Li2SrSnTeSe3 (Cm)

Li2SrSnTeSe3 was modelled from Li2SrSnSe4 (I-42m; itself a constructed crystal) by replacing 25% of the Se by Te in an ordered pattern.

r2SCAN: meta-GGA DFT (our DFT code), gave the structure
HSE06: hybrid DFT (our DFT code), at the r2SCAN geometry
PBEsol: plane-wave DFT (our DFT code), relaxed for itself

Computing times, on virtual CPUs of a shared AMD EPYC server
Method | k-points | One run
r2SCAN (our DFT code) | 5×5×5 | 1.8 min on 1 CPU
PBEsol (our DFT code) | 5×5×5 | 56 s on 1 CPU
r2SCAN+D3(BJ)-ATM (our DFT code) | 5×5×5 | 60 s on 1 CPU
HSE06 (our DFT code) | 3×3×3 | 63 s on 1 CPU
One run is the wall time to compute the 8-atom cell from scratch, at fixed geometry with those k-points, plus any analysis of its bands, orbitals and charges, which differs between methods.

Spin-orbit coupling is left out of the properties listed below, though the crystal holds Te.

The crystal is monoclinic (Cm). Its primitive cell in POSCAR format:
Li2SrSnTeSe3
1.0
-3.547 3.4818 4.265
3.4818 -3.547 4.265
3.6866 3.6866 -4.3213
Li Te Se Sr Sn
2 1 3 1 1
Direct
0.7459 0.2191 0.504
0.2191 0.7459 0.504
0.5463 0.5463 0.4197
0.4692 0.8866 0.9967
0.124 0.124 0.5756
0.8866 0.4692 0.9967
0.01 0.01 0.0235
0.4988 0.4988 0.9799

Band gap (eV): r2SCAN gives 1.67, HSE06 gives 2.15, PBEsol gives 1.12
Formation energy (eV/atom): r2SCAN gives −1.240, PBEsol gives −1.059
Volume per atom (Å³): r2SCAN gives 27.38, PBEsol gives 26.16
Mean static permittivity: r2SCAN gives 11.4
Bulk modulus (GPa): PBEsol gives 31

In r2SCAN the gap is direct; the valence edge is mainly Se p and Te p; the conduction edge is mainly Se p and Sn s. Local-orbital BLYP in the program SIESTA disagrees on the volume per atom, giving 30.42 Å³.

At 0 K, r2SCAN finds no imaginary vibration at the zone centre. Its r2SCAN energy of mixing from Li2SrSnSe4 and Li2SrSnTe4 in the I-42m structure is +10 meV/atom.